Relaxed point defects in ThCaN2 (I41/amd)

Each is one defect in a periodic cell, named by the atoms that it adds and removes. Nearby atoms may have rearranged, and its site needn't be the most stable one. Unless it was free, the lattice is the bulk crystal's, which may come from another functional.

One N vacancy (Ca12N23Th12, charge +3), loosely relaxed in r2SCAN:
47
Lattice="2.5105 -7.5316 -5.3119 2.5105 7.5316 -5.3119 7.5316 -2.5105 5.3119" pbc="T T T"
Th 5.019 -2.698 -7.999
N 5.01 -2.475 -5.585
N 5.007 2.476 -5.584
N 10.092 -2.513 -5.502
Ca 5.01 -5.036 -5.268
Th 7.495 -2.497 -5.335
Ca 5.012 5.025 -5.266
N 2.512 -5.048 -5.074
N 7.528 -5.024 -5.116
N 2.517 -0.004 -5.065
Ca 5.022 0.004 -5.063
N 7.506 -0.007 -5.12
N 2.517 5.034 -5.072
N 7.533 -7.54 -2.878
N 7.533 -2.506 -2.876
N 7.534 2.512 -2.892
N 2.516 -2.54 -2.836
Ca 9.899 -2.508 -2.751
N 2.506 2.541 -2.837
Th 7.522 -5.02 -2.681
Th 2.522 -4.837 -2.685
Th 7.546 0.025 -2.659
Th 7.5 4.993 -2.664
Ca 5.162 -7.534 -2.641
Ca 5.052 -2.501 -2.614
Th 2.529 -0.003 -2.625
Ca 5.045 2.498 -2.597
N 4.989 -5.066 -2.507
N 10.08 -4.975 -2.49
N 10.078 -0.051 -2.489
N 5.008 -0.009 -2.482
N 4.991 5.062 -2.487
N 7.55 -5.009 -0.233
N 2.452 -0.009 -0.21
N 7.543 -0.014 -0.225
Th 10.049 -4.976 -0.064
Ca 7.52 -2.516 -0.055
Th 10.061 -0.045 -0.061
Ca 7.547 -7.527 0.003
Th 5.012 -5.032 -0.032
Th 5.046 -0.01 -0.003
Ca 7.54 2.508 0.02
N 5.031 -2.513 0.217
Ca 7.512 -5.013 2.62
Ca 7.504 -0.013 2.639
N 7.531 -2.512 2.977
Th 7.516 -2.513 5.219

One Ca vacancy (Ca11N24Th12, charge -2), loosely relaxed in r2SCAN:
47
Lattice="2.5105 -7.5316 -5.3119 2.5105 7.5316 -5.3119 7.5316 -2.5105 5.3119" pbc="T T T"
N 5.026 0.004 -8.357
Th 5.028 -2.48 -7.987
Th 5.021 2.477 -7.984
Ca 7.503 0 -7.944
N 5.025 -2.709 -5.593
N 5.026 2.705 -5.584
N 10.022 -2.538 -5.53
Ca 5.028 -5.044 -5.319
Th 2.603 -2.437 -5.327
Th 7.449 -2.432 -5.307
Th 2.584 2.446 -5.333
Th 7.439 2.42 -5.302
N 2.52 -5.011 -5.135
N 7.547 -5.008 -5.071
N 2.497 5.013 -5.13
N 7.721 -0.005 -5.038
N 2.542 -2.491 -2.891
N 7.481 -2.499 -2.863
N 2.548 2.493 -2.886
N 7.492 2.496 -2.853
N 7.534 -7.52 -2.805
Ca 10.057 -2.501 -2.693
Th 2.574 -0.001 -2.691
Th 7.53 -4.999 -2.622
Ca 5.014 -2.508 -2.605
Th 7.501 -0.005 -2.637
Ca 5.013 2.5 -2.618
Th 7.512 5.004 -2.645
N 10.052 -4.989 -2.472
N 10.069 -0.022 -2.458
N 5.006 5.056 -2.451
N 5.013 -5.052 -2.44
N 5.031 0.001 -2.282
N 7.527 -5.022 -0.195
N 2.52 0 -0.222
N 7.537 0.024 -0.18
Ca 7.568 -7.513 -0.024
Ca 2.51 -2.488 -0.026
Ca 7.492 -2.535 0.042
Th 5.028 0.005 0.047
Ca 7.531 2.511 0.013
N 5.009 -2.527 0.227
N 9.854 -2.512 0.237
Ca 7.542 -5.037 2.595
Ca 7.556 0.005 2.644
N 7.512 -2.512 2.797
Th 7.541 -2.514 5.249

One Th vacancy (Ca12N24Th11, charge -4), loosely relaxed in r2SCAN:
47
Lattice="2.5105 -7.5316 -5.3119 2.5105 7.5316 -5.3119 7.5316 -2.5105 5.3119" pbc="T T T"
Th 5.001 -2.398 -8.082
Th 5.015 2.397 -8.058
N 5.02 0.005 -7.787
N 4.98 -2.527 -5.571
N 9.768 -2.515 -5.519
N 5.061 2.51 -5.524
Ca 4.944 -5.072 -5.353
Th 7.463 -2.512 -5.374
Ca 5.016 0.005 -5.352
Th 2.514 -2.446 -5.298
Th 2.528 2.437 -5.299
Ca 4.98 5.051 -5.282
N 7.538 -5.019 -5.128
N 2.501 -4.737 -5.12
N 7.55 0.032 -5.077
N 2.505 4.728 -5.133
N 2.52 -0.008 -4.957
N 7.49 -2.521 -2.892
Ca 10.094 -2.51 -2.928
Ca 4.993 -7.541 -2.819
N 7.578 -7.542 -2.788
N 2.492 -2.488 -2.783
N 2.497 2.471 -2.772
N 7.547 2.516 -2.82
Th 7.536 -5.004 -2.685
Th 7.543 -0.026 -2.666
Ca 4.983 -2.504 -2.64
Ca 5.004 2.509 -2.648
N 4.968 5.034 -2.553
N 5.013 -5.021 -2.506
N 10.03 -4.972 -2.548
N 10.069 -0.052 -2.53
Th 2.38 -0.012 -2.518
Ca 10.062 2.512 -2.513
N 5.078 -0.007 -2.447
N 7.501 -5.025 -0.281
N 7.576 -0.009 -0.258
N 2.789 -0.005 -0.134
Ca 7.588 -7.575 -0.042
Th 5.015 -5.022 -0.012
Th 5.081 -0.013 0.009
Ca 7.603 2.563 -0.022
Ca 7.538 -2.527 0.071
N 5.02 -2.561 0.216
N 7.507 -2.52 2.483
Th 5.145 -2.519 2.734
Ca 7.553 -0.016 2.805

One interstitial Ca atom (Ca13N24Th12, charge +2), loosely relaxed in r2SCAN:
49
Lattice="2.5105 -7.5316 -5.3119 2.5105 7.5316 -5.3119 7.5316 -2.5105 5.3119" pbc="T T T"
N 5.012 -0.024 -8.115
Th 5.003 -2.545 -7.869
Ca 7.482 -0.005 -7.895
Th 4.962 2.491 -7.92
N 10.059 -2.414 -5.612
N 4.974 2.523 -5.474
N 5.046 -2.556 -5.433
Th 7.57 -2.553 -5.331
Ca 4.99 -0.022 -5.304
Th 7.472 2.536 -5.33
Ca 4.949 5.01 -5.341
Th 12.497 -2.623 -5.207
Th 2.496 -2.48 -5.214
N 7.545 -0.025 -5.204
Ca 10.011 0.009 -5.214
N 7.792 -5.091 -5.105
Ca 5.016 -5.028 -5.123
N 2.473 0.005 -5.081
N 2.525 -5.062 -4.98
N 7.52 2.535 -2.985
N 7.801 -7.446 -2.928
N 7.528 -2.541 -2.883
N 2.328 2.537 -2.874
N 2.471 -2.499 -2.789
Th 7.498 -0.038 -2.771
Ca 4.971 2.524 -2.801
Ca 4.98 -2.493 -2.687
Th 2.411 0.015 -2.668
Th 7.442 -4.965 -2.56
Ca 10.014 -2.546 -2.608
N 5.055 -5.037 -2.488
N 4.951 0.016 -2.519
N 10.026 -0.01 -2.511
N 5.041 5.003 -2.469
N 10.103 -4.967 -2.215
Ca 7.571 2.752 -0.705
N 7.571 -0.067 -0.455
N 7.499 -4.995 -0.178
N 2.472 0.026 -0.18
Th 4.883 -0.008 -0.149
Ca 7.489 -2.463 -0.045
Th 9.984 -0.014 -0.044
N 4.984 -2.459 0.135
N 9.833 2.456 0.269
Ca 7.196 1.263 1.309
Ca 7.506 -5.02 2.522
Th 5.036 -2.349 2.553
N 7.482 -2.593 2.936
Ca 7.598 -0.216 3.345

One interstitial Th atom (Ca12N24Th13, charge +4), loosely relaxed in r2SCAN:
49
Lattice="2.5105 -7.5316 -5.3119 2.5105 7.5316 -5.3119 7.5316 -2.5105 5.3119" pbc="T T T"
Th 4.954 -0.136 -10.465
N 5.022 -0.041 -8.093
Th 4.952 2.492 -7.923
Th 5.086 -2.556 -7.837
Ca 7.467 0.001 -7.842
N 10.068 -2.361 -5.629
N 4.964 2.536 -5.465
N 5.053 -2.572 -5.418
Ca 4.921 4.996 -5.35
Th 7.622 -2.547 -5.317
Ca 4.995 -0.043 -5.289
Th 7.415 2.547 -5.312
Th 2.51 -2.5 -5.212
N 7.538 -0.03 -5.2
Ca 10.016 0.025 -5.204
Ca 5.027 -5.019 -5.082
N 2.457 -0.016 -5.108
N 2.534 -5.017 -4.936
N 7.514 2.416 -3.041
N 7.868 -7.408 -2.898
N 7.526 -2.557 -2.855
N 2.312 2.534 -2.885
N 2.468 -2.493 -2.81
Th 7.503 -0.038 -2.777
Ca 4.986 2.508 -2.77
Ca 4.953 -2.478 -2.72
Th 2.36 -0.001 -2.725
Ca 10.028 -2.541 -2.559
N 5.044 -5.042 -2.486
Th 7.341 -4.9 -2.469
N 4.91 -0.007 -2.532
N 10.014 -0.023 -2.504
N 5.088 4.997 -2.455
N 10.17 -5.01 -2.257
Ca 7.704 2.862 -0.88
N 7.609 -0.048 -0.407
N 7.482 -4.964 -0.172
Th 4.75 -0.055 -0.238
N 2.412 0.044 -0.215
Ca 7.477 -2.458 -0.038
Th 10.039 -0.026 -0.038
N 4.956 -2.414 0.118
N 5.363 2.434 0.121
N 9.791 2.446 0.307
Th 7.084 1.304 1.279
Ca 7.516 -5.045 2.449
Th 5.049 -2.273 2.533
N 7.428 -2.652 2.94
Ca 7.701 -0.298 3.463

Ca in place of one Th atom (Ca13N24Th11, charge -2), loosely relaxed in r2SCAN:
48
Lattice="2.5105 -7.5316 -5.3119 2.5105 7.5316 -5.3119 7.5316 -2.5105 5.3119" pbc="T T T"
N 5.025 0.005 -8.059
Th 5.015 -2.453 -8.019
Th 5.017 2.458 -8.015
N 5.01 -2.505 -5.545
N 9.929 -2.51 -5.499
N 5.039 2.506 -5.531
Ca 5.014 0.003 -5.351
Ca 4.986 -5.043 -5.333
Th 2.515 -2.499 -5.317
Th 7.521 -2.51 -5.347
Th 2.514 2.497 -5.309
Ca 4.998 5.043 -5.305
N 7.533 -5.02 -5.11
N 2.512 -4.901 -5.13
N 2.509 -0.002 -5.058
N 7.534 0.018 -5.097
N 2.507 4.902 -5.129
N 7.507 -2.512 -2.882
N 7.545 -7.529 -2.836
N 2.51 -2.502 -2.85
Ca 10.053 -2.512 -2.759
N 2.509 2.5 -2.836
N 7.531 2.511 -2.847
Ca 5.014 -7.536 -2.732
Th 7.531 -5.012 -2.66
Ca 5.006 -2.509 -2.652
Th 7.528 -0.01 -2.66
Ca 5.013 2.511 -2.656
Th 2.46 -0.004 -2.605
Ca 10.05 2.509 -2.594
N 5.021 -5.017 -2.471
N 10.032 -5.002 -2.493
N 5.044 -0.002 -2.45
N 10.048 -0.02 -2.483
N 5.004 5.024 -2.497
N 7.516 -5.019 -0.227
N 2.621 0 -0.176
N 7.541 -0.009 -0.224
Ca 7.558 -7.556 -0.012
Th 5.018 -5.02 -0.004
Ca 0.005 -0.001 -0.004
Th 5.025 -0.002 0.005
Ca 7.56 2.538 -0.006
Ca 7.533 -2.512 0.065
N 5.023 -2.532 0.227
Th 5.078 -2.509 2.701
N 7.525 -2.516 2.73
Ca 7.538 -0.005 2.716

Th in place of one Ca atom (Ca11N24Th13, charge +2), loosely relaxed in r2SCAN:
48
Lattice="2.5105 -7.5316 -5.3119 2.5105 7.5316 -5.3119 7.5316 -2.5105 5.3119" pbc="T T T"
Th 5.02 -2.55 -7.968
N 5.024 -0.002 -8.033
N 10.056 -2.497 -5.502
N 5.025 -2.422 -5.497
N 5.017 2.411 -5.502
Ca 5.014 -5.044 -5.304
Th 7.59 -2.573 -5.323
Th 12.536 -2.514 -5.298
Th 5.023 -0.006 -5.301
Ca 10.039 -0.014 -5.303
N 2.518 -5.035 -5.094
N 7.52 -5.044 -5.132
N 2.601 0.002 -5.117
N 7.448 -0.009 -5.124
N 2.525 5.027 -5.089
N 7.531 -7.538 -2.919
N 2.491 -2.508 -2.886
N 7.557 -2.516 -2.883
N 2.487 2.506 -2.886
N 7.552 2.518 -2.886
Ca 5.032 -7.537 -2.673
Th 2.514 -4.985 -2.666
Th 7.534 -5.034 -2.675
Ca 5.025 -2.516 -2.66
Ca 10.04 -2.523 -2.662
Th 7.573 -0.001 -2.654
Ca 5.029 2.511 -2.658
Th 2.461 -0.004 -2.627
N 5.025 -0.002 -2.649
Ca 10.041 2.516 -2.641
N 5.03 -5.004 -2.452
N 5.028 5.001 -2.451
N 10.037 -5.043 -2.443
N 10.044 0.01 -2.446
N 7.532 -5.025 -0.212
N 2.509 -0.005 -0.205
N 7.523 -0.019 -0.223
Th 9.982 -5.072 -0.01
Th 5.082 -4.963 -0.008
Ca 2.511 -2.497 0.016
Ca 7.536 -2.497 -0.032
Th 5.021 -0.004 -0.018
Th 9.998 0.045 -0.004
Ca 7.533 2.504 0.002
N 5.018 -2.496 0.188
Th 5.03 -2.507 2.654
Ca 7.519 -0.012 2.658
N 7.524 -2.51 2.903
